Relaxed structures: Pmmn Cu3Ge(001) on P-3m1 Pr2O2S(01-11)

3 cells of Cu3Ge(001) on 2 of Pr2O2S(01-11), with [100] along [2-1-10]; the film is strained by −1.8% and −3.9% in the plane and +3.7% along its normal. The learned potential PET-MAD placed the film on the substrate, for up to three pairs of terminations. DFT then relaxed up to 6 Å on each side of the interface, with the rest of the substrate held and the rest of the film rigid, and the same atoms of each slab alone.

The interface (54 Cu, 18 Ge, 24 O, 24 Pr and 12 S atoms), relaxed in r2SCAN+rVV10:
132
Lattice="3.9969 0 0 0 15.3758 0 0 0 44.8" pbc="T T F"
O 3.994 3.482 6.866
O 1.995 11.17 6.866
Pr 1.994 2.394 7.429
Pr 3.992 10.082 7.429
S 3.995 0.071 7.471
S 1.996 7.759 7.471
Pr 3.994 5.55 7.848
Pr 1.996 13.238 7.848
O 1.998 4.513 8.616
O 3.996 12.2 8.616
O 1.997 1.885 9.784
O 3.995 9.573 9.784
Pr 3.994 0.79 10.531
Pr 1.996 8.478 10.531
S 3.995 6.246 10.726
S 1.996 13.934 10.726
Pr 1.998 4.01 10.922
Pr 3.996 11.698 10.922
O 0 2.922 11.667
O 1.998 10.61 11.667
O 0 0.299 12.929
O 1.998 7.987 12.929
Pr 0 6.911 13.679
Pr 1.998 14.599 13.679
S 1.998 4.675 13.844
S 0 12.363 13.844
Pr 0 2.439 14.008
Pr 1.998 10.127 14.008
O 1.998 1.364 14.758
O 0 9.052 14.758
O 0 6.429 16.02
O 1.998 14.117 16.02
Pr 1.998 5.353 16.77
Pr 0 13.041 16.77
S 0 3.117 16.934
S 1.998 10.805 16.934
Pr 1.998 0.881 17.099
Pr 0 8.569 17.099
O 1.998 7.493 17.849
O 0 15.181 17.849
O 2.04 4.873 19.102
O 3.963 12.562 19.108
Pr 0.041 3.785 19.849
Pr 1.966 11.479 19.862
S 2.006 1.559 20.057
S 0.002 9.248 20.058
Pr 2.056 7.018 20.191
Pr 3.948 14.704 20.199
O 0.065 5.945 20.902
O 1.943 13.634 20.919
O 0.104 3.281 22.159
O 1.912 10.966 22.17
Pr 2.065 2.282 22.996
Pr 3.948 9.958 22.994
S 3.855 0.017 23.208
Pr 0.21 5.461 23.21
S 2.162 7.698 23.214
Pr 1.797 13.155 23.245
O 2.212 4.442 23.833
O 3.8 12.119 23.843
Cu 2.88 7.405 25.53
Cu 3.168 15.059 25.542
Cu 2.839 4.729 25.774
Cu 3.206 12.452 25.797
Cu 3.023 2.186 26.034
Cu 3.017 9.883 26.046
Ge 1.085 0.898 26.46
Ge 0.864 6.082 26.478
Cu 1.187 13.778 26.547
Cu 0.937 3.49 26.615
Cu 0.956 8.576 26.558
Ge 1.103 11.176 26.558
Cu 2.943 6.035 28.043
Cu 3.048 0.858 28.142
Ge 2.987 8.563 28.14
Ge 3.101 13.724 28.072
Ge 2.98 3.498 28.156
Cu 3.06 11.202 28.175
Cu 1.022 2.18 28.881
Cu 0.977 4.765 28.906
Cu 0.977 7.302 28.883
Cu 1.027 9.874 28.887
Cu 1.067 12.468 28.921
Cu 1.06 14.984 28.909
Cu 3.02 2.175 30.418
Cu 3.003 4.76 30.407
Cu 3.002 7.298 30.397
Cu 3.022 9.88 30.425
Cu 3.037 12.435 30.422
Cu 3.034 15.009 30.416
Ge 1.022 0.905 31.177
Cu 1.022 3.468 31.215
Ge 1.022 6.031 31.177
Cu 1.022 8.593 31.215
Ge 1.022 11.156 31.177
Cu 1.022 13.718 31.215
Cu 3.02 0.905 32.739
Cu 3.02 6.03 32.739
Cu 3.02 11.156 32.739
Ge 3.02 3.468 32.777
Ge 3.02 8.593 32.777
Ge 3.02 13.718 32.777
Cu 1.021 2.19 33.503
Cu 1.02 4.745 33.505
Cu 1.021 7.315 33.503
Cu 1.02 9.87 33.505
Cu 1.021 12.441 33.503
Cu 1.02 14.996 33.505
Cu 3.018 2.189 35.053
Cu 3.018 4.745 35.056
Cu 3.018 7.314 35.053
Cu 3.018 9.871 35.056
Cu 3.018 12.439 35.053
Cu 3.018 14.996 35.056
Ge 1.02 0.904 35.744
Cu 1.02 3.466 35.747
Ge 1.02 6.03 35.744
Cu 1.02 8.592 35.747
Ge 1.02 11.155 35.744
Cu 1.02 13.717 35.747
Cu 3.018 0.906 37.345
Cu 3.018 6.032 37.345
Cu 3.018 11.157 37.345
Ge 3.018 3.469 37.522
Ge 3.018 8.594 37.522
Ge 3.018 13.719 37.522
Cu 1.019 2.183 37.962
Cu 1.018 4.752 37.962
Cu 1.019 7.308 37.962
Cu 1.018 9.877 37.962
Cu 1.019 12.433 37.962
Cu 1.018 15.002 37.962

The strained slab of Pmmn Cu3Ge(001) alone (54 Cu and 18 Ge atoms), relaxed in r2SCAN+rVV10:
72
Lattice="3.9969 0 0 0 15.3758 0 0 0 25.6" pbc="T T F"
Cu 3.026 2.191 6.762
Cu 3.026 4.729 6.762
Cu 3.026 7.316 6.762
Cu 3.026 9.855 6.762
Cu 3.026 12.441 6.762
Cu 3.026 14.98 6.762
Ge 1.027 0.898 7.135
Ge 1.027 6.023 7.134
Ge 1.027 11.148 7.134
Cu 1.027 3.46 7.392
Cu 1.027 8.585 7.392
Cu 1.027 13.711 7.392
Cu 3.026 0.897 8.983
Ge 3.026 3.46 8.992
Cu 3.026 6.023 8.983
Ge 3.026 8.586 8.992
Cu 3.026 11.148 8.983
Ge 3.026 13.711 8.992
Cu 1.028 2.175 9.707
Cu 1.028 4.746 9.707
Cu 1.028 7.3 9.707
Cu 1.028 9.871 9.707
Cu 1.028 12.425 9.707
Cu 1.028 14.996 9.707
Cu 3.026 2.168 11.244
Cu 3.026 4.754 11.244
Cu 3.026 7.293 11.244
Cu 3.026 9.879 11.244
Cu 3.026 12.419 11.244
Cu 3.026 15.004 11.244
Ge 1.028 0.899 12.003
Cu 1.028 3.461 12.041
Ge 1.028 6.024 12.003
Cu 1.028 8.586 12.041
Ge 1.028 11.149 12.003
Cu 1.028 13.711 12.041
Cu 3.026 0.898 13.565
Ge 3.026 3.461 13.603
Cu 3.026 6.024 13.565
Ge 3.026 8.586 13.603
Cu 3.026 11.149 13.565
Ge 3.026 13.711 13.603
Cu 1.028 2.183 14.329
Cu 1.027 4.738 14.332
Cu 1.028 7.308 14.329
Cu 1.027 9.863 14.332
Cu 1.028 12.434 14.329
Cu 1.027 14.989 14.332
Cu 3.025 2.182 15.879
Cu 3.024 4.738 15.882
Cu 3.025 7.307 15.879
Cu 3.024 9.864 15.882
Cu 3.025 12.432 15.879
Cu 3.024 14.989 15.882
Ge 1.026 0.897 16.57
Cu 1.026 3.46 16.573
Ge 1.026 6.023 16.57
Cu 1.026 8.585 16.573
Ge 1.026 11.148 16.57
Cu 1.026 13.71 16.573
Cu 3.024 0.899 18.171
Cu 3.024 6.025 18.171
Cu 3.024 11.15 18.171
Ge 3.024 3.462 18.348
Ge 3.024 8.587 18.348
Ge 3.024 13.712 18.348
Cu 1.025 2.176 18.789
Cu 1.024 4.745 18.789
Cu 1.025 7.301 18.789
Cu 1.024 9.87 18.789
Cu 1.025 12.426 18.789
Cu 1.024 14.995 18.789

The interface (54 Cu, 18 Ge, 24 O, 24 Pr and 12 S atoms), relaxed in r2SCAN+rVV10:
132
Lattice="3.9969 0 0 0 15.3758 0 0 0 44.8" pbc="T T F"
O 3.994 3.482 6.693
O 1.995 11.17 6.693
S 3.995 0.071 7.299
Pr 1.994 2.394 7.256
S 1.996 7.759 7.299
Pr 3.992 10.082 7.256
Pr 3.994 5.55 7.675
Pr 1.996 13.238 7.675
O 1.998 4.513 8.443
O 3.996 12.2 8.443
O 1.997 1.885 9.611
O 3.995 9.573 9.611
Pr 3.994 0.79 10.358
Pr 1.996 8.478 10.358
S 3.995 6.246 10.553
S 1.996 13.934 10.553
Pr 1.998 4.01 10.75
Pr 3.996 11.698 10.75
O 0 2.922 11.495
O 1.998 10.61 11.495
O 0 0.299 12.757
O 1.998 7.987 12.757
Pr 0 6.911 13.507
Pr 1.998 14.599 13.507
S 1.998 4.675 13.671
S 0 12.363 13.671
Pr 0 2.439 13.836
Pr 1.998 10.127 13.836
O 1.998 1.364 14.586
O 0 9.052 14.586
O 0 6.429 15.848
O 1.998 14.117 15.848
Pr 1.998 5.353 16.597
Pr 0 13.041 16.597
S 0 3.117 16.762
S 1.998 10.805 16.762
Pr 1.998 0.881 16.927
Pr 0 8.569 16.927
O 1.998 7.493 17.676
O 0 15.181 17.676
O 1.998 4.842 18.921
O 3.995 12.582 18.95
Pr 3.996 3.765 19.688
Pr 1.997 11.493 19.692
S 1.997 1.532 19.911
S 3.995 9.28 19.867
Pr 1.998 6.996 20.01
Pr 3.995 14.724 20.031
O 3.996 5.925 20.703
O 1.996 13.642 20.791
O 3.995 3.25 21.994
O 1.995 11.019 22.03
Pr 3.994 9.86 22.744
S 1.996 7.761 22.847
Pr 1.997 2.33 22.903
Pr 3.996 5.476 23.029
Pr 1.994 13.168 23.083
S 3.993 15.322 23.131
O 1.998 4.489 23.605
O 3.992 12.066 23.803
Cu 3.985 14.976 25.52
Ge 3.983 2.262 25.733
Ge 3.986 12.289 25.697
Ge 3.982 7.305 25.859
Cu 3.98 4.762 26.105
Cu 3.983 9.8 26.059
Cu 1.986 0.884 26.419
Cu 1.987 13.654 26.425
Cu 1.986 11.151 26.608
Cu 1.983 3.384 26.676
Cu 1.983 6.07 26.748
Cu 1.984 8.545 26.686
Cu 3.984 0.847 27.879
Cu 3.984 13.72 27.951
Cu 3.982 3.374 28.174
Cu 3.982 8.546 28.223
Cu 3.983 11.169 28.194
Cu 3.982 6.017 28.253
Ge 1.985 14.965 28.766
Cu 1.984 2.063 28.931
Ge 1.983 4.68 28.915
Ge 1.984 9.887 28.888
Cu 1.985 12.479 28.912
Cu 1.983 7.295 29.025
Cu 3.983 14.985 30.375
Ge 3.982 2.14 30.492
Cu 3.982 4.699 30.474
Cu 3.982 9.846 30.491
Ge 3.983 12.432 30.479
Ge 3.982 7.28 30.55
Cu 1.984 0.881 31.282
Cu 1.983 3.43 31.283
Cu 1.984 6.007 31.282
Cu 1.983 8.555 31.283
Cu 1.984 11.132 31.282
Cu 1.983 13.68 31.283
Cu 3.983 0.866 32.79
Cu 3.981 3.445 32.793
Cu 3.983 5.991 32.79
Cu 3.981 8.571 32.793
Cu 3.983 11.117 32.79
Cu 3.981 13.696 32.793
Ge 1.985 4.718 33.517
Ge 1.985 9.843 33.517
Ge 1.985 14.968 33.517
Cu 1.984 2.155 33.6
Cu 1.984 7.28 33.6
Cu 1.984 12.406 33.6
Ge 3.983 2.157 35.118
Cu 3.981 4.72 35.076
Ge 3.983 7.282 35.118
Cu 3.981 9.845 35.076
Ge 3.983 12.407 35.118
Cu 3.981 14.97 35.076
Cu 1.984 0.862 35.854
Cu 1.984 3.45 35.856
Cu 1.984 5.987 35.854
Cu 1.984 8.576 35.856
Cu 1.984 11.113 35.854
Cu 1.984 13.701 35.856
Cu 3.983 0.858 37.386
Cu 3.981 3.458 37.386
Cu 3.983 5.984 37.386
Cu 3.981 8.583 37.386
Cu 3.983 11.109 37.386
Cu 3.981 13.708 37.386
Cu 1.984 2.155 38.063
Cu 1.984 7.281 38.063
Cu 1.984 12.406 38.063
Ge 1.983 4.72 38.157
Ge 1.983 9.845 38.157
Ge 1.983 14.97 38.157

The strained slab of Pmmn Cu3Ge(001) alone (54 Cu and 18 Ge atoms), relaxed in r2SCAN+rVV10:
72
Lattice="3.9969 0 0 0 15.3758 0 0 0 25.6" pbc="T T F"
Ge 3.979 2.161 6.531
Ge 3.979 7.286 6.53
Ge 3.979 12.411 6.53
Cu 3.979 4.723 6.697
Cu 3.979 9.849 6.697
Cu 3.979 14.974 6.697
Cu 1.98 0.91 7.383
Cu 1.98 3.412 7.384
Cu 1.98 6.035 7.384
Cu 1.98 8.537 7.383
Cu 1.98 11.16 7.383
Cu 1.98 13.662 7.383
Cu 3.979 0.892 8.886
Cu 3.979 3.431 8.887
Cu 3.979 6.017 8.887
Cu 3.979 8.556 8.886
Cu 3.979 11.143 8.887
Cu 3.979 13.681 8.887
Cu 1.98 2.161 9.712
Ge 1.98 4.724 9.657
Cu 1.98 7.287 9.712
Ge 1.98 9.849 9.657
Cu 1.98 12.412 9.712
Ge 1.98 14.975 9.657
Cu 3.979 4.724 11.212
Cu 3.979 9.849 11.212
Cu 3.979 14.975 11.212
Ge 3.979 2.162 11.273
Ge 3.979 7.287 11.273
Ge 3.979 12.413 11.273
Cu 1.981 0.888 12.045
Cu 1.98 3.436 12.046
Cu 1.981 6.013 12.045
Cu 1.98 8.561 12.046
Cu 1.981 11.138 12.045
Cu 1.98 13.687 12.046
Cu 3.98 0.872 13.553
Cu 3.978 3.452 13.556
Cu 3.98 5.998 13.553
Cu 3.978 8.577 13.556
Cu 3.98 11.123 13.553
Cu 3.978 13.702 13.556
Ge 1.982 4.724 14.281
Ge 1.982 9.849 14.281
Ge 1.982 14.975 14.281
Cu 1.981 2.162 14.363
Cu 1.981 7.287 14.363
Cu 1.981 12.412 14.363
Cu 3.978 4.726 15.839
Cu 3.978 9.851 15.839
Cu 3.978 14.977 15.839
Ge 3.98 2.163 15.881
Ge 3.98 7.288 15.881
Ge 3.98 12.413 15.881
Cu 1.981 0.868 16.617
Cu 1.981 3.457 16.619
Cu 1.981 5.994 16.617
Cu 1.981 8.582 16.619
Cu 1.981 11.119 16.617
Cu 1.981 13.707 16.619
Cu 3.98 0.865 18.149
Cu 3.978 3.464 18.15
Cu 3.98 5.99 18.149
Cu 3.978 8.589 18.15
Cu 3.98 11.115 18.149
Cu 3.978 13.715 18.15
Cu 1.981 2.162 18.826
Cu 1.981 7.287 18.826
Cu 1.981 12.412 18.826
Ge 1.98 4.726 18.92
Ge 1.98 9.851 18.92
Ge 1.98 14.976 18.92
